Relaxed crystal structures

ZnGeN2 (Pna21), relaxed in HSE06+D3:
{"group": "Pna2_1", "cell": {"a": 5.409, "b": 6.385, "c": 5.144}, "sites": [["Zn", "4a", 0.0837, 0.6244, 0], ["Ge", "4a", 0.0768, 0.1255, 0.001], ["N", "4a", 0.0657, 0.1097, 0.3598], ["N", "4a", 0.098, 0.6408, 0.3939]]}

SnGeO3 (R-3), relaxed in HSE06+D3:
{"group": "R-3", "cell": {"a": 4.903, "c": 20.453}, "sites": [["Sn", "6c", 0, 0, 0.1073], ["Ge", "6c", 0, 0, 0.3332], ["O", "18f", 0.3628, -0.0006, 0.0507]]}

TlGeON (Pca21), relaxed in HSE06+D3:
{"group": "Pca2_1", "cell": {"a": 5.444, "b": 9.375, "c": 5.044}, "sites": [["Tl", "4a", 0.5261, 0.3542, 0.24], ["Ge", "4a", 0.0779, 0.0848, 0.2735], ["N", "4a", 0.1103, 0.0612, 0.636], ["O", "4a", -0.0287, 0.2537, 0.2045]]}

RbGeON (Pca21), no spin, relaxed in HSE06+D3:
{"group": "Pca2_1", "cell": {"a": 5.793, "b": 8.216, "c": 5.267}, "sites": [["Rb", "4a", 0.5521, 0.3597, 0.24], ["Ge", "4a", 0.096, 0.0891, 0.2625], ["N", "4a", 0.1319, 0.0291, 0.6007], ["O", "4a", 0.0477, 0.2958, 0.238]]}

PbGeO3 (R-3), relaxed in HSE06+D3:
{"group": "R-3", "cell": {"a": 4.984, "c": 20.432}, "sites": [["Pb", "6c", 0, 0, 0.1094], ["Ge", "6c", 0, 0, 0.3334], ["O", "18f", 0.3751, 0, 0.0511]]}

GeO2 (P3121), no spin, relaxed in HSE06+D3:
{"group": "P3_121", "cell": {"a": 4.963, "c": 5.652}, "sites": [["Ge", "3a", 0.4499, 0, "1/3"], ["O", "6c", 0.3957, 0.304, 0.2434]]}

PbGe3O6 (P-3), relaxed in HSE06+D3:
{"group": "P-3", "cell": {"a": 4.911, "c": 13.369}, "sites": [["Pb", "2d", "1/3", "2/3", 0.0905], ["Ge", "2d", "1/3", "2/3", 0.4102], ["Ge", "2c", 0, 0, 0.2585], ["Ge", "2d", "2/3", "1/3", 0.2588], ["O", "6g", 0.9535, 0.6666, 0.1796], ["O", "6g", 0.6797, 0.6671, 0.3344]]}

Pb2Cu2Ge3O9 (P3), relaxed in HSE06+D3:
{"group": "P3", "cell": {"a": 5.023, "c": 19.05}, "sites": [["Cu", "3d", 0.3886, 0.0001, 0], ["Cu", "1a", 0, 0, 0.0803], ["O", "3d", 0.3866, -0.0001, 0.0997], ["O", "3d", 0.3752, 0.0001, 0.9049], ["Ge", "1b", "1/3", "2/3", 0.1558], ["Ge", "1c", "2/3", "1/3", 0.1558], ["Ge", "1b", "1/3", "2/3", 0.8521], ["Ge", "1c", "2/3", "1/3", 0.8518], ["O", "3d", 0.6262, 0.0003, 0.2092], ["O", "3d", 0.6183, -0.0002, 0.7959], ["Pb", "1a", 0, 0, 0.2745], ["Pb", "1a", 0, 0, 0.7391], ["Pb", "1b", "1/3", "2/3", 0.3901], ["Pb", "1b", "1/3", "2/3", 0.6231], ["Ge", "1a", 0, 0, 0.5047], ["Ge", "1c", "2/3", "1/3", 0.5045], ["O", "3d", 0.7116, 0.6669, 0.4486], ["O", "3d", 0.959, 0.6663, 0.5577]]}

Pb2Cu2Ge3O9 (P-1), no spin, relaxed in HSE06+D3:
{"group": "P-1", "cell": {"a": 5.016, "b": 4.993, "c": 19.235, "alpha": 86.59, "beta": 89.35, "gamma": 120.15}, "sites": [["Cu", "2i", 0.209, 0.4181, 0], ["Cu", "2i", 0.2943, 0.983, 0.051], ["O", "2i", 0.6369, 0.9686, 0.0938], ["O", "2i", 0.2518, 0.3419, 0.0937], ["O", "2i", 0.8785, 0.5953, 0.0937], ["Ge", "2i", 0.5746, 0.6215, 0.1482], ["Ge", "2i", 0.9034, 0.2791, 0.1483], ["O", "2i", 0.8523, 0.9317, 0.204], ["O", "2i", 0.2266, 0.555, 0.2018], ["O", "2i", 0.604, 0.3097, 0.2018], ["Pb", "2i", 0.2175, 0.9115, 0.2638], ["Pb", "2i", 0.5256, 0.539, 0.3839], ["O", "2i", 0.8873, 0.5182, 0.4456], ["O", "2i", 0.5113, 0.8934, 0.4457], ["O", "2i", 0.136, 0.1429, 0.4457], ["Ge", "2i", 0.8332, 0.1663, 0.4999]]}

Cu2GeS3 (Cc), relaxed in HSE06+D3:
{"group": "Cc", "cell": {"a": 6.365, "b": 11.164, "c": 6.354, "beta": 108.6}, "sites": [["Ge", "4a", 0, 0.0864, 0], ["Cu", "4a", -0.0226, 0.4133, -0.0206], ["Cu", "4a", -0.0188, 0.7535, -0.0206], ["S", "4a", 0.3599, 0.0841, 0.101], ["S", "4a", 0.3601, 0.4205, 0.1181], ["S", "4a", 0.3586, 0.7442, 0.1037]]}

SnGeO3 (P-31c), relaxed in HSE06+D3:
{"group": "P-31c", "cell": {"a": 4.903, "c": 13.638}, "sites": [["Sn", "4f", "1/3", "2/3", 0.0891], ["Ge", "2a", 0, 0, 0.25], ["Ge", "2d", "2/3", "1/3", 0.25], ["O", "12i", 0.9703, 0.667, 0.174]]}

SnGeO3 (P212121), relaxed in HSE06+D3:
{"group": "P2_12_12_1", "cell": {"a": 5.05, "b": 5.629, "c": 11.774}, "sites": [["Sn", "4a", 0.2405, 0.612, 0.2953], ["Ge", "4a", 0.7252, 0.4212, 0.4855], ["O", "4a", 0.0622, 0.3386, 0.464], ["O", "4a", 0.6075, 0.4832, 0.3498], ["O", "4a", 0.7024, 0.6384, 0.585]]}

SnGeO3 (P21/c), relaxed in HSE06+D3:
{"group": "P2_1/c", "cell": {"a": 10.47, "b": 4.582, "c": 5.316, "beta": 103.42}, "sites": [["Sn", "4e", 0.3626, 0.0167, 0.6771], ["Ge", "4e", 0.1141, 0.004, 0.8982], ["O", "4e", 0.0491, 0.6906, 0.6586], ["O", "4e", 0.1806, 0.2951, 0.1507], ["O", "4e", 0.2846, 0.6562, 0.4726]]}
